Relaxed surfaces of ThHf3N5 (Cmcm)

Miller indices refer to the conventional cell with roughly a = 3.2 Å, b = 10.6 Å, c = 13.6 Å. A slab's termination, or an adsorbate's site, needn't be the most stable one. Unless it was free, the lattice is the bulk crystal's, which may come from another functional.

A (130) slab (30 Hf, 50 N and 10 Th atoms), relaxed in r2SCAN:
90
Lattice="7.2013 0 0 0 13.5059 0 0 0 27.3226" pbc="T T F"
Th 4.108 3.376 7.84
N 6.367 3.376 7.819
N 2.09 1.899 8.304
N 2.09 4.854 8.304
Hf 7.065 1.476 8.534
Hf 7.065 5.277 8.534
N 5.015 0.653 8.743
N 5.015 6.1 8.743
Hf 2.801 0.105 9.052
Hf 2.801 6.648 9.052
N 0.626 7.349 9.139
N 0.626 12.909 9.139
Hf 5.749 8.135 9.479
Hf 5.749 12.123 9.479
N 3.589 8.577 9.622
N 3.589 11.682 9.622
Th 1.784 10.129 9.723
N 6.513 10.129 9.785
N 4.28 3.376 10.12
Th 1.883 3.376 10.215
N 7.063 1.895 10.563
N 7.063 4.858 10.563
Hf 4.902 1.506 10.812
Hf 4.902 5.247 10.812
N 2.811 0.719 11.072
N 2.811 6.034 11.072
Hf 0.682 6.759 11.302
Hf 0.682 13.5 11.302
N 5.723 7.473 11.464
N 5.723 12.786 11.464
Hf 3.598 8.26 11.786
Hf 3.598 11.998 11.786
N 1.471 8.668 11.893
N 1.471 11.591 11.893
N 4.298 10.129 12.333
Th 6.725 10.129 12.258
N 2.135 3.376 12.634
Th 6.915 3.376 12.63
N 4.932 1.887 12.995
N 4.932 4.866 12.995
Hf 2.754 1.468 13.15
Hf 2.754 5.285 13.15
N 0.662 0.682 13.46
N 0.662 6.071 13.46
Hf 5.707 0 13.661
Hf 5.707 6.753 13.661
N 3.552 7.435 13.862
N 3.552 12.824 13.862
Hf 1.46 8.221 14.173
Hf 1.46 12.038 14.173
N 6.483 8.64 14.328
N 6.483 11.619 14.328
N 2.079 10.129 14.689
Th 4.5 10.129 14.692
N 7.117 3.376 14.99
Th 4.69 3.376 15.065
N 2.742 1.915 15.43
N 2.742 4.838 15.43
Hf 0.615 1.507 15.536
Hf 0.615 5.245 15.536
N 5.692 0.72 15.858
N 5.692 6.033 15.858
Hf 3.531 0.006 16.021
Hf 3.531 6.747 16.021
N 1.402 7.472 16.251
N 1.402 12.787 16.251
Hf 6.513 8.259 16.511
Hf 6.513 12 16.511
N 4.352 8.648 16.759
N 4.352 11.611 16.759
Th 2.331 10.129 17.108
N 7.135 10.129 17.203
N 4.902 3.376 17.538
Th 2.43 3.376 17.6
N 0.624 1.824 17.701
N 0.624 4.929 17.701
Hf 5.666 1.382 17.843
Hf 5.666 5.371 17.843
N 3.588 0.596 18.183
N 3.588 6.157 18.183
Hf 1.412 6.858 18.271
Hf 1.412 13.401 18.271
N 6.4 7.406 18.58
N 6.4 12.853 18.58
Hf 4.35 8.229 18.788
Hf 4.35 12.03 18.788
N 2.124 8.652 19.019
N 2.124 11.607 19.019
Th 0.106 10.129 19.483
N 5.047 10.129 19.503

A (132) slab (30 Hf, 50 N and 10 Th atoms), relaxed in r2SCAN:
90
Lattice="7.2013 0 0 -2.8537 14.3267 0 0 0 27.2131" pbc="T T F"
N -0.364 2.39 7.947
Hf 4.945 2.997 8.488
N 2.847 3.492 8.838
Th 1.56 8.226 8.83
N -0.595 7.877 8.927
Th 7.031 0.318 9.014
N 0.727 10.453 9.149
N 2.109 0.259 9.165
Hf 0.723 3.748 9.152
N 3.598 9.239 9.191
N -2.164 11.839 9.181
N 2.074 13.144 9.161
Hf -1.494 9.694 9.252
Hf -0.075 12.623 9.26
Hf 2.9 11.286 9.354
N 5.623 4.494 9.65
N 4.91 1.673 10.035
Hf 3.481 5.082 10.213
Hf 2.702 1.814 10.311
N 1.378 5.476 10.294
N 0.669 2.579 10.89
Th -0.564 6.72 10.955
N 4.25 6.799 11.18
N 1.464 8.367 11.241
N -1.501 9.667 11.335
N -0.09 12.382 11.318
Hf 3.619 8.743 11.366
Hf 0.696 10.371 11.449
N 4.291 13.943 11.365
Hf 5.707 3.153 11.452
N 2.829 11.145 11.457
Hf -2.277 11.97 11.46
Th 1.939 13.934 11.476
N 3.543 3.821 11.859
N 2.752 0.844 12.316
Hf 1.402 4.395 12.368
Hf 0.599 1.155 12.581
N -0.731 4.703 12.647
N 5.686 1.772 13.176
Th 4.501 5.985 13.442
N 2.08 5.993 13.474
Hf 3.534 2.38 13.607
N -0.729 7.525 13.565
Hf 1.408 7.946 13.563
N 3.536 8.837 13.554
Hf -1.494 9.543 13.607
N -2.259 11.562 13.648
N 0.678 10.249 13.659
Hf 2.806 11.14 13.65
N 2.133 13.094 13.739
Th -0.287 13.102 13.771
N 1.381 2.988 14.037
N 0.596 0.056 14.566
Hf 6.468 3.605 14.632
Hf 5.665 0.365 14.845
N 4.316 3.916 14.897
N 3.524 0.939 15.354
Th 2.274 5.153 15.737
Hf 1.361 1.607 15.761
N -0.077 5.143 15.848
Hf -0.711 7.117 15.753
N 1.385 7.942 15.756
Hf 3.517 8.716 15.764
Hf 0.594 10.344 15.847
N 4.303 6.705 15.895
N -1.487 9.419 15.878
N 2.75 10.72 15.972
N -0.037 12.287 16.033
N 6.398 2.181 16.323
Th -2.424 12.366 16.258
Hf 4.365 2.946 16.902
N 2.835 13.61 16.919
Hf 0.733 14.005 17
N 2.158 3.087 17.178
N 1.444 0.266 17.563
Hf 1.313 7.801 17.859
N 4.958 4.501 18.048
Hf 4.289 6.463 17.953
N -0.823 7.247 18.032
Hf -1.493 9.393 17.961
N 0.615 9.848 18.022
Hf 6.344 1.012 18.061
N 2.139 5.943 18.052
N 3.486 8.634 18.065
Th 0.036 4.442 18.199
N 4.808 11.209 18.286
N 4.221 1.268 18.375
Th 2.653 10.861 18.383
Hf 2.122 1.763 18.725
N 0.23 2.37 19.266

A (131) slab (30 Hf, 50 N and 10 Th atoms), relaxed in r2SCAN with the first 35 atoms held:
90
Lattice="7.2013 0 0 2.1738 13.7157 0 0 0 27.698" pbc="T T F"
Hf 7.881 5.401 11.807
N 5.721 6.035 12.141
N 2.129 1.846 12.516
Th 6.934 1.845 12.521
N 4.932 0.305 12.616
Hf 3.629 6.763 12.555
Hf 4.932 13.587 12.749
N 1.455 7.125 12.828
N 2.841 12.761 12.888
Hf 7.881 12.05 12.984
N 4.932 3.26 13.139
N 5.721 11.34 13.079
Hf 3.629 10.514 13.218
Hf 2.759 3.621 13.412
Th 6.654 8.539 13.446
N 8.657 10.08 13.351
N 4.259 8.539 13.451
N 7.868 4.35 13.826
Hf 5.707 4.984 14.16
N 3.547 5.619 14.494
Th 4.761 1.429 14.874
N 7.156 1.43 14.87
Hf 1.455 6.347 14.908
N 4.932 13.604 14.969
Hf 2.759 13.171 15.102
N 6.483 6.708 15.182
N 7.868 12.344 15.241
Hf 5.707 11.634 15.337
N 3.547 10.923 15.432
N 2.758 2.844 15.492
Hf 8.656 10.097 15.571
N 6.483 9.664 15.705
Hf 0.585 3.205 15.766
N 2.085 8.122 15.804
Th 4.48 8.123 15.8
Th 4.136 2.749 7.83
N 6.399 2.698 7.801
N 2.089 1.177 8.002
Hf 7.087 0.725 8.165
N 7.215 13.607 8.222
N 2.898 12.226 8.422
N 2.104 4.083 8.523
Th 3.769 9.879 8.537
Hf 5.051 13.057 8.459
Hf 7.908 11.467 8.644
N 1.6 9.632 8.681
N 5.782 11.015 8.685
Hf 7.093 4.43 8.833
N 5.032 5.166 9.171
Hf 2.829 5.707 9.564
N 7.837 6.366 9.839
N 4.295 2.301 10.061
N 7.088 0.758 10.233
Th 1.908 2.28 10.163
Hf 5.765 7.039 10.249
Hf 4.918 0.339 10.436
N 3.611 7.547 10.392
N 4.989 13.266 10.553
N 7.882 11.788 10.712
Hf 2.872 12.501 10.676
N 7.08 3.652 10.762
Th 1.635 8.853 10.896
N 3.654 10.505 10.893
Hf 5.812 10.867 10.899
N 6.429 8.907 11.046
Hf 4.917 4.009 11.081
N 2.83 4.76 11.466
N 5.665 3.815 16.116
Hf 3.542 4.554 16.428
N 1.377 5.254 16.863
N 4.9 0.965 17.339
Hf 6.544 6.101 17.322
Hf 7.836 12.695 17.331
N 2.796 13.171 17.271
Th 2.464 0.988 17.37
Hf 3.569 11.178 17.525
N 5.729 11.9 17.541
N 4.343 6.271 17.557
N 8.557 10.606 17.734
N 0.677 2.515 17.819
Hf 6.466 9.768 17.8
N 4.312 9.282 17.941
Hf 5.745 2.819 17.953
N 7.148 7.828 18.176
Th 2.233 7.775 18.3
N 3.605 3.548 18.44
Hf 1.33 4.358 18.757
N 6.399 4.652 19.022
Hf 4.304 5.219 19.308
N 2.408 5.926 19.709

A (001) slab (6 Hf, 10 N and 2 Th atoms), relaxed in r2SCAN with the first 8 atoms held:
18
Lattice="3.2305 0 0 1.6153 5.3271 0 0 0 27.6253" pbc="T T F"
Hf 0 0 11.186
N 1.615 1.452 11.869
Hf 3.231 2.81 12.659
N 1.615 4.279 13.062
Th 1.615 0.189 14.563
N 3.231 1.958 14.563
N 1.615 4.279 16.064
Hf 3.231 2.81 16.467
N 1.615 3.501 7.92
Th 3.231 5.042 7.919
N 3.231 1.026 9.259
Hf 1.615 2.516 9.696
N 3.231 3.895 10.488
N 1.615 1.425 17.311
Hf 1.615 5.233 18.046
N 3.231 3.805 18.542
Hf 1.615 2.293 19.259
N 3.231 1.147 19.726
